Relaxed surfaces of ScTe4 (P4/mcc)

Miller indices refer to the conventional cell with roughly a = 6.5 Å, c = 7.9 Å. A slab's termination, or an adsorbate's site, needn't be the most stable one. Unless it was free, the lattice is the bulk crystal's, which may come from another functional.

A (100) slab (4 Sc and 16 Te atoms), relaxed in RPBE:
20
Lattice="6.5507 0 0 0 8.0701 0 0 0 25.6725" pbc="T T F"
Te 1.046 0 7.517
Te 5.504 4.035 7.517
Te 4.761 0 8.431
Te 1.79 4.035 8.431
Sc 0 2.018 9.686
Sc 0 6.053 9.686
Te 2.239 0 10.082
Te 4.312 4.035 10.082
Te 5.625 0 11.764
Te 0.925 4.035 11.764
Te 0.925 0 13.908
Te 5.625 4.035 13.908
Te 4.312 0 15.591
Te 2.239 4.035 15.591
Sc 0 2.018 15.987
Sc 0 6.053 15.987
Te 1.79 0 17.242
Te 4.761 4.035 17.242
Te 5.504 0 18.156
Te 1.046 4.035 18.156

A (100) slab with C added as an adsorbate (1 C, 4 Sc and 16 Te atoms), relaxed in RPBE with the first 12 atoms held:
21
Lattice="6.5507 0 0 0 8.0701 0 0 0 25.6725" pbc="T T F"
Te 1.046 0 6.267
Te 5.504 4.035 6.267
Te 4.761 0 7.181
Te 1.79 4.035 7.181
Sc 0 2.018 8.436
Sc 0 6.053 8.436
Te 2.239 0 8.832
Te 4.312 4.035 8.832
Te 5.625 0 10.514
Te 0.925 4.035 10.514
Te 0.925 0 12.658
Te 5.625 4.035 12.658
Te 4.203 0.001 14.014
Te 2.022 4.025 14.097
Sc 6.402 1.771 14.833
Sc 6.398 6.312 14.847
Te 4.533 4.025 15.794
C 0.823 0.023 15.883
Te 2.833 7.981 16.466
Te 0.927 4.061 16.68
Te 6.087 8.004 17.56
